Relaxed structures: Fm-3m ZrC(100) on Fm-3m BaSe(100)

10 cells of ZrC(100) on 5 of BaSe(100), with [021] along [01-3]; the film is strained by −0.7% and −0.7% in the plane and +0.4% along its normal. The learned potential PET-MAD placed the film on the substrate, for up to three pairs of terminations. DFT then relaxed up to 6 Å on each side of the interface, with the rest of the substrate held and the rest of the film rigid, and the same atoms of each slab alone.

The interface (30 Ba, 50 C, 30 Se and 50 Zr atoms), relaxed in r2SCAN+rVV10:
160
Lattice="4.6734 9.3468 0 -9.3468 4.6734 0 0 0 43.2" pbc="T T F"
Se 0.002 0.005 7.093
Ba -2.334 2.34 7.115
Se -4.672 4.679 7.093
Se 0.002 4.679 7.093
Ba -7.008 7.014 7.115
Ba -2.334 7.014 7.115
Ba 2.339 7.014 7.115
Se -4.672 9.352 7.093
Se 0.002 9.352 7.093
Ba -2.334 11.687 7.115
Ba 0.003 0.005 10.345
Ba -4.67 4.679 10.345
Ba 0.003 4.679 10.345
Ba -4.67 9.352 10.345
Ba 0.003 9.352 10.345
Se -2.335 2.343 10.351
Se -7.008 7.017 10.351
Se -2.335 7.017 10.351
Se 2.338 7.017 10.351
Se -2.335 11.69 10.351
Se 0 0 13.665
Ba -2.337 2.337 13.665
Se -4.673 4.673 13.665
Se 0 4.673 13.665
Ba -7.01 7.01 13.665
Ba -2.337 7.01 13.665
Ba 2.337 7.01 13.665
Se -4.673 9.347 13.665
Se 0 9.347 13.665
Ba -2.337 11.684 13.665
Ba 0 0 16.97
Se -2.337 2.337 16.97
Ba -4.673 4.673 16.97
Ba 0 4.673 16.97
Se -7.01 7.01 16.97
Se -2.337 7.01 16.97
Se 2.337 7.01 16.97
Ba -4.673 9.347 16.97
Ba 0 9.347 16.97
Se -2.337 11.684 16.97
Se -9.329 4.674 20.246
Se -4.67 4.654 20.244
Se -0.02 9.341 20.242
Se -4.677 9.364 20.244
Ba -2.338 2.32 20.289
Ba -6.996 7.009 20.289
Ba -2.353 7.009 20.29
Ba 2.335 7.023 20.289
Ba -2.337 11.682 20.257
Se -0.002 4.672 20.351
Ba -4.682 4.615 23.518
Ba -9.293 4.661 23.52
Ba -4.666 9.4 23.518
Ba -0.058 9.351 23.516
Se -2.398 2.257 23.573
Ba -0.002 4.671 23.618
Se -6.933 6.951 23.57
Se -2.413 7.065 23.578
Se 2.389 7.083 23.576
Se -2.336 11.679 23.554
Zr -2.317 11.665 26.535
C -5.099 3.76 26.621
C -0.872 9.773 26.617
C -4.207 10.219 26.619
C -3.759 13.554 26.624
Zr -3.674 1.87 26.709
Zr -6.542 5.631 26.717
C -4.653 6.988 26.742
Zr 3.718 7.439 26.715
Zr -2.764 8.349 26.707
C 2.36 9.328 26.742
Zr -0.463 1.415 26.833
C 1.377 2.806 26.808
C -1.824 3.297 26.805
Zr -3.217 5.138 26.828
C 1.869 6.007 26.805
C -1.333 6.498 26.801
Zr 0.507 7.891 26.824
Zr -6.088 8.841 26.829
Zr 0.022 4.653 26.958
Zr -5.14 3.708 29.031
C -6.529 5.576 29.023
C -2.774 8.404 29.02
Zr -0.923 9.815 29.03
Zr -4.163 10.271 29.031
C 0.944 11.204 29.021
C -2.315 11.663 28.986
C -5.575 12.122 29.022
Zr -3.707 13.511 29.033
C -0.452 1.373 29.061
Zr -1.87 3.245 29.11
C 0.021 4.654 29.128
C -3.259 5.126 29.058
Zr 1.912 6.062 29.109
Zr -1.387 6.545 29.108
Zr -4.651 6.99 29.069
Zr -7.917 7.436 29.111
C 0.494 7.934 29.057
C -6.044 8.854 29.059
Zr 2.357 9.327 29.07
Zr -0.446 1.382 31.423
C -1.848 3.251 31.423
C -5.119 3.718 31.423
Zr 0.021 4.653 31.423
Zr -3.25 5.121 31.423
Zr -6.521 5.588 31.423
C 1.891 6.055 31.423
C -1.381 6.523 31.423
C -4.652 6.99 31.423
C -7.923 7.457 31.423
Zr 0.489 7.925 31.423
Zr -2.783 8.392 31.423
Zr -6.054 8.859 31.423
C 2.358 9.327 31.423
C -0.913 9.794 31.423
C -4.185 10.261 31.423
Zr 0.956 11.196 31.423
Zr -2.315 11.663 31.423
Zr -5.587 12.131 31.423
C -3.717 13.533 31.423
Zr -1.849 3.252 33.749
Zr -5.12 3.72 33.749
Zr 1.89 6.056 33.749
Zr -1.382 6.524 33.749
Zr -4.653 6.991 33.749
Zr -7.924 7.459 33.749
Zr 2.357 9.328 33.749
Zr -0.914 9.795 33.749
Zr -4.186 10.263 33.749
Zr -3.718 13.534 33.749
C -0.45 1.38 33.787
C 0.017 4.652 33.787
C -3.254 5.119 33.787
C -6.526 5.586 33.787
C 0.484 7.923 33.787
C -2.787 8.39 33.787
C -6.058 8.858 33.787
C 0.952 11.194 33.787
C -2.319 11.662 33.787
C -5.591 12.129 33.787
Zr -0.449 1.381 36.052
C -1.85 3.248 36.128
C -5.121 3.715 36.128
Zr 0.018 4.652 36.052
Zr -3.253 5.119 36.052
Zr -6.524 5.587 36.052
C 1.889 6.052 36.128
C -1.382 6.519 36.128
C -4.654 6.987 36.128
C -7.925 7.454 36.128
Zr 0.486 7.923 36.052
Zr -2.786 8.391 36.052
Zr -6.057 8.858 36.052
C 2.356 9.324 36.128
C -0.915 9.791 36.128
C -4.187 10.258 36.128
Zr 0.953 11.195 36.052
Zr -2.318 11.662 36.052
Zr -5.59 12.13 36.052
C -3.719 13.53 36.128

The strained slab of Fm-3m ZrC(100) alone (50 C and 50 Zr atoms), relaxed in r2SCAN+rVV10:
100
Lattice="4.6734 9.3468 0 -9.3468 4.6734 0 0 0 23.04" pbc="T T F"
C -1.844 3.248 6.824
C -5.115 3.715 6.824
C 1.895 6.052 6.824
C -1.376 6.519 6.824
C -4.648 6.987 6.824
C -7.919 7.454 6.824
C 2.362 9.323 6.824
C -0.909 9.791 6.824
C -4.18 10.258 6.824
C -3.713 13.529 6.824
Zr -0.442 1.38 6.883
Zr 0.025 4.651 6.883
Zr -3.246 5.119 6.883
Zr -6.518 5.586 6.883
Zr 0.493 7.923 6.883
Zr -2.779 8.39 6.883
Zr -6.05 8.858 6.883
Zr 0.96 11.194 6.883
Zr -2.311 11.662 6.883
Zr -5.583 12.129 6.883
C -0.442 1.38 9.143
C 0.026 4.652 9.143
C -3.246 5.119 9.143
C -6.517 5.586 9.143
C 0.493 7.923 9.143
C -2.778 8.39 9.143
C -6.05 8.857 9.143
C 0.96 11.194 9.143
C -2.311 11.662 9.143
C -5.582 12.129 9.143
Zr -1.844 3.25 9.177
Zr -5.115 3.717 9.177
Zr 1.895 6.054 9.177
Zr -1.376 6.521 9.177
Zr -4.648 6.988 9.177
Zr -7.919 7.456 9.177
Zr 2.362 9.325 9.177
Zr -0.909 9.792 9.177
Zr -4.18 10.26 9.177
Zr -3.713 13.531 9.177
Zr -0.441 1.38 11.521
C -1.843 3.25 11.521
C -5.115 3.717 11.521
Zr 0.026 4.652 11.521
Zr -3.245 5.119 11.521
Zr -6.517 5.586 11.521
C 1.895 6.054 11.521
C -1.376 6.521 11.521
C -4.647 6.989 11.521
C -7.919 7.456 11.521
Zr 0.493 7.923 11.521
Zr -2.778 8.391 11.521
Zr -6.05 8.858 11.521
C 2.363 9.325 11.521
C -0.909 9.793 11.521
C -4.18 10.26 11.521
Zr 0.961 11.195 11.521
Zr -2.311 11.662 11.521
Zr -5.582 12.129 11.521
C -3.713 13.531 11.521
Zr -1.844 3.251 13.848
Zr -5.116 3.718 13.848
Zr 1.894 6.055 13.848
Zr -1.377 6.522 13.848
Zr -4.649 6.99 13.848
Zr -7.92 7.457 13.848
Zr 2.362 9.326 13.848
Zr -0.91 9.794 13.848
Zr -4.181 10.261 13.848
Zr -3.714 13.533 13.848
C -0.446 1.379 13.886
C 0.022 4.65 13.886
C -3.25 5.117 13.886
C -6.521 5.585 13.886
C 0.489 7.921 13.886
C -2.782 8.389 13.886
C -6.054 8.856 13.886
C 0.956 11.193 13.886
C -2.315 11.66 13.886
C -5.586 12.128 13.886
Zr -0.445 1.379 16.151
C -1.845 3.247 16.227
C -5.117 3.714 16.227
Zr 0.023 4.651 16.151
Zr -3.248 5.118 16.151
Zr -6.52 5.585 16.151
C 1.893 6.051 16.227
C -1.378 6.518 16.227
C -4.649 6.985 16.227
C -7.921 7.453 16.227
Zr 0.49 7.922 16.151
Zr -2.781 8.389 16.151
Zr -6.053 8.857 16.151
C 2.361 9.322 16.227
C -0.911 9.79 16.227
C -4.182 10.257 16.227
Zr 0.958 11.193 16.151
Zr -2.314 11.661 16.151
Zr -5.585 12.128 16.151
C -3.715 13.528 16.227
